KNaPbN2 (P-4m2)

KNaPbN2 was modelled from KLiPbN2 (P-4m2; itself a randomly generated crystal) by replacing Li by Na.

Quantum ESPRESSO relaxed the cell in PBE, with GBRV 1.5 ultrasoft PBE pseudopotentials, cutoffs of 50 Ry for the orbitals and 400 Ry for the density, and Gaussian smearing of 0.1 eV. A copy was also relaxed with the machine-learned potential PET-MAD-S 1.6.

Computing times, on virtual CPUs of a shared server
Method | k-points | One run
PBE (Quantum ESPRESSO) | 9×9×6 | 2 min on 4 CPUs
PET-MAD-S 1.6 | n/a | under 1 s on 1 CPU
One run is the wall time to compute the 5-atom cell from scratch, at fixed geometry with those k-points, plus any analysis of its bands, orbitals and charges, which differs between methods.

The density of states is a broadened average over interpolated bands, and can be 20% or more from the value at the Fermi level itself. The orbitals' densities at the program's own Fermi level add up to more than the PBE density of states. Two such values in three are over 10% too low, and some by half.

The crystal is tetragonal (P-4m2). Its primitive cell in JSON:
{"lattice_angstrom": [[4.1035, 0.0, 0.0], [0.0, 4.1035, 0.0], [0.0, 0.0, 6.4503]], "species": ["Na", "N", "N", "K", "Pb"], "fractional": [[0.0, 0.0, 0.5], [0.5, 0.0, 0.3205], [0.0, 0.5, 0.6795], [0.0, 0.0, 0.0], [0.5, 0.5, 0.5]]}

Method | Formation energy (eV/atom) | Volume per atom (Å³) | Density of states at E_F (states/eV per atom)
PBE | 0.539 | 21.72 | 0.14
PET-MAD-S 1.6 | 0.422 | 20.93 | n/a

It has no band gap in PBE, and the states at the Fermi level are mainly N p.

At 0 K, PET-MAD-S 1.6 finds almost no stiffness against one strain. In PBE it is unstable against its elements.